Relaxed structures: P63/mmc Ti(0001) on F-43m AlSb(111)A

9 cells of Ti(0001) on 4 of AlSb(111)A, with [2-1-10] along [10-1]; the film is strained by −0.8% and −0.8% in the plane and +0.6% along its normal. The learned potential PET-MAD placed the film on the substrate, for up to three pairs of terminations. DFT then relaxed up to 6 Å on each side of the interface, with the rest of the substrate held and the rest of the film rigid, and the same atoms of each slab alone.

The interface (Al28Sb28Ti45), relaxed in r2SCAN+rVV10:
101
Lattice="8.7189 0 0 -4.3594 7.5508 0 0 0 48" pbc="T T F"
Al 0.002 5.039 7.183
Sb 4.36 2.517 7.918
Sb 0.002 2.628 8.293
Sb -2.088 6.24 8.296
Sb 2.092 6.245 8.293
Al 0.003 0.008 8.851
Al 4.361 0.185 9.174
Al 2.34 3.688 9.169
Al 6.38 3.685 9.169
Sb 0.001 0 11.626
Sb 4.36 0.008 11.823
Sb 2.188 3.77 11.819
Sb 6.532 3.77 11.819
Al 2.18 1.258 12.645
Al 6.539 1.258 12.645
Al 0 5.034 12.645
Al 4.359 5.034 12.645
Sb 2.18 1.258 15.315
Sb 6.539 1.258 15.315
Sb 0 5.034 15.315
Sb 4.359 5.034 15.315
Al 0 2.517 16.205
Al 4.359 2.517 16.205
Al -2.18 6.292 16.205
Al 2.18 6.292 16.205
Sb 0 2.517 18.874
Sb 4.359 2.517 18.874
Sb -2.18 6.292 18.874
Sb 2.18 6.292 18.874
Al 0 0 19.764
Al 4.359 0 19.764
Al -2.18 3.775 19.764
Al 2.18 3.775 19.764
Sb 0 0 22.434
Sb 4.359 0 22.434
Sb -2.18 3.775 22.434
Sb 2.18 3.775 22.434
Al 2.18 1.258 23.324
Al 6.539 1.258 23.324
Al 0 5.034 23.324
Al 4.359 5.034 23.324
Sb 0.013 5.035 25.936
Sb 2.103 1.151 26.032
Sb 6.51 1.181 26.037
Sb 4.4 5.028 25.979
Al -0.052 2.538 26.847
Al 4.274 2.497 26.777
Al 2.192 6.164 26.989
Al -2.117 6.16 27.09
Sb 5.421 0.095 29.383
Sb 3.64 2.693 29.45
Al 2.068 5.099 29.45
Sb -0.182 3.251 29.481
Sb 4.278 6.889 29.527
Al -1.682 7.541 29.535
Al -2.341 4.955 29.569
Ti 0.015 1.38 31.635
Ti 5.757 1.695 31.645
Ti 4.339 4.321 31.55
Ti -0.043 6.355 31.591
Ti 1.522 3.854 31.748
Ti -2.789 6.542 31.848
Ti 2.7 6.608 31.797
Ti 2.972 1.399 31.869
Ti -1.483 3.955 31.905
Ti 4.364 2.467 33.918
Ti 1.3 7.449 33.95
Ti 7.266 2.209 33.98
Ti 1.355 2.267 33.973
Ti 2.857 4.82 33.981
Ti 5.739 4.814 34.036
Ti 0.021 4.878 33.965
Ti 4.33 7.332 33.971
Ti -1.452 7.293 34.085
Ti -0.033 1.456 36.324
Ti 2.873 1.456 36.324
Ti 5.779 1.456 36.324
Ti -1.486 3.973 36.324
Ti 1.42 3.973 36.324
Ti 4.326 3.973 36.324
Ti -2.94 6.49 36.324
Ti -0.033 6.49 36.324
Ti 2.873 6.49 36.324
Ti 1.419 2.295 38.699
Ti 4.326 2.295 38.699
Ti 7.232 2.295 38.699
Ti -0.034 4.812 38.699
Ti 2.873 4.812 38.699
Ti 5.779 4.812 38.699
Ti -1.487 7.329 38.699
Ti 1.419 7.329 38.699
Ti 4.326 7.329 38.699
Ti -0.043 1.458 40.879
Ti 2.863 1.458 40.879
Ti 5.769 1.458 40.879
Ti -1.497 3.975 40.879
Ti 1.41 3.975 40.879
Ti 4.316 3.975 40.879
Ti -2.95 6.492 40.879
Ti -0.043 6.492 40.879
Ti 2.863 6.492 40.879

The strained slab of P63/mmc Ti(0001) alone (Ti45), relaxed in r2SCAN+rVV10:
45
Lattice="8.7189 0 0 -4.3594 7.5508 0 0 0 22.4" pbc="T T F"
Ti -0.086 1.428 6.662
Ti 2.819 1.427 6.664
Ti 5.728 1.427 6.664
Ti -1.54 3.943 6.663
Ti 1.366 3.944 6.664
Ti 4.273 3.944 6.66
Ti -2.991 6.461 6.664
Ti -0.086 6.46 6.664
Ti 2.822 6.462 6.663
Ti 1.381 2.259 8.831
Ti 4.287 2.26 8.828
Ti 7.194 2.259 8.83
Ti -0.074 4.776 8.83
Ti 2.834 4.776 8.828
Ti 5.739 4.775 8.829
Ti -1.524 7.293 8.83
Ti 1.381 7.292 8.829
Ti 4.288 7.294 8.829
Ti -0.059 1.411 11.201
Ti 2.847 1.411 11.201
Ti 5.753 1.411 11.201
Ti -1.512 3.928 11.201
Ti 1.394 3.928 11.201
Ti 4.3 3.928 11.201
Ti -2.965 6.445 11.201
Ti -0.059 6.445 11.201
Ti 2.847 6.445 11.201
Ti 1.394 2.25 13.576
Ti 4.3 2.25 13.576
Ti 7.206 2.25 13.576
Ti -0.06 4.767 13.576
Ti 2.847 4.767 13.576
Ti 5.753 4.767 13.576
Ti -1.513 7.284 13.576
Ti 1.394 7.284 13.576
Ti 4.3 7.284 13.576
Ti -0.069 1.413 15.756
Ti 2.837 1.413 15.756
Ti 5.743 1.413 15.756
Ti -1.522 3.93 15.756
Ti 1.384 3.93 15.756
Ti 4.29 3.93 15.756
Ti -2.976 6.447 15.756
Ti -0.069 6.447 15.756
Ti 2.837 6.447 15.756

The interface (Al28Sb28Ti45), relaxed in r2SCAN+rVV10:
101
Lattice="8.7189 0 0 -4.3594 7.5508 0 0 0 48" pbc="T T F"
Sb 4.359 2.458 6.632
Sb -2.126 6.327 6.637
Sb 2.126 6.329 6.64
Al 4.357 0.007 7.8
Al 2.756 4.11 7.871
Al 5.966 4.109 7.874
Al 4.362 6.901 7.873
Sb 0.003 0.021 10.462
Sb 4.361 0.006 10.48
Sb -2.167 3.775 10.463
Sb 2.175 3.778 10.463
Al 6.529 1.259 11.349
Al 0.002 5.053 11.349
Al 2.193 1.262 11.35
Al 4.364 5.043 11.36
Sb 2.18 1.258 14.029
Sb 6.539 1.258 14.029
Sb 0 5.034 14.029
Sb 4.359 5.034 14.029
Al 0 2.517 14.918
Al 4.359 2.517 14.918
Al -2.18 6.292 14.918
Al 2.18 6.292 14.918
Sb 0 2.517 17.588
Sb 4.359 2.517 17.588
Sb -2.18 6.292 17.588
Sb 2.18 6.292 17.588
Al 0 0 18.478
Al 4.359 0 18.478
Al -2.18 3.775 18.478
Al 2.18 3.775 18.478
Sb 0 0 21.148
Sb 4.359 0 21.148
Sb -2.18 3.775 21.148
Sb 2.18 3.775 21.148
Al 2.18 1.258 22.037
Al 6.539 1.258 22.037
Al 0 5.034 22.037
Al 4.359 5.034 22.037
Sb 2.18 1.258 24.707
Sb 6.539 1.258 24.707
Sb 0 5.034 24.707
Sb 4.359 5.034 24.707
Al -2.181 6.287 25.334
Al -0.058 2.511 25.567
Al 4.417 2.51 25.584
Al 2.179 6.329 25.719
Sb 4.581 2.598 28.187
Sb -0.272 2.654 28.156
Sb 2.183 6.343 28.452
Al 2.166 3.665 28.566
Al 8.32 0.405 29.746
Al 4.718 0.342 29.757
Sb -2.217 6.499 29.818
Al 6.518 3.727 29.876
Sb 2.108 2.212 30.752
Ti 0.669 5.15 31.984
Ti 3.704 5.15 31.971
Ti 6.506 0.121 32.142
Ti -0.686 2.589 32.146
Ti 0.719 0.092 32.163
Ti 3.605 0.091 32.176
Ti 5.051 2.582 32.155
Ti -2.191 4.977 32.281
Ti 2.226 3.148 33.101
Ti 2.175 5.861 34.282
Ti 8.007 0.944 34.41
Ti 5.033 0.951 34.425
Ti -0.703 6.048 34.432
Ti 5.056 6.058 34.435
Ti 6.528 3.339 34.461
Ti 2.163 0.918 34.554
Ti 0.481 3.584 34.619
Ti 3.869 3.593 34.631
Ti 0.722 0.152 36.816
Ti 3.628 0.152 36.816
Ti 6.535 0.152 36.816
Ti -0.731 2.668 36.816
Ti 2.175 2.668 36.816
Ti 5.082 2.668 36.816
Ti -2.184 5.185 36.816
Ti 0.722 5.185 36.816
Ti 3.628 5.185 36.816
Ti 2.175 0.99 39.192
Ti 5.081 0.99 39.192
Ti 7.987 0.99 39.192
Ti 0.721 3.507 39.192
Ti 3.628 3.507 39.192
Ti 6.534 3.507 39.192
Ti -0.732 6.024 39.192
Ti 2.175 6.024 39.192
Ti 5.081 6.024 39.192
Ti 0.712 0.153 41.372
Ti 3.618 0.153 41.372
Ti 6.524 0.153 41.372
Ti -0.741 2.67 41.372
Ti 2.165 2.67 41.372
Ti 5.071 2.67 41.372
Ti -2.194 5.187 41.372
Ti 0.712 5.187 41.372
Ti 3.618 5.187 41.372
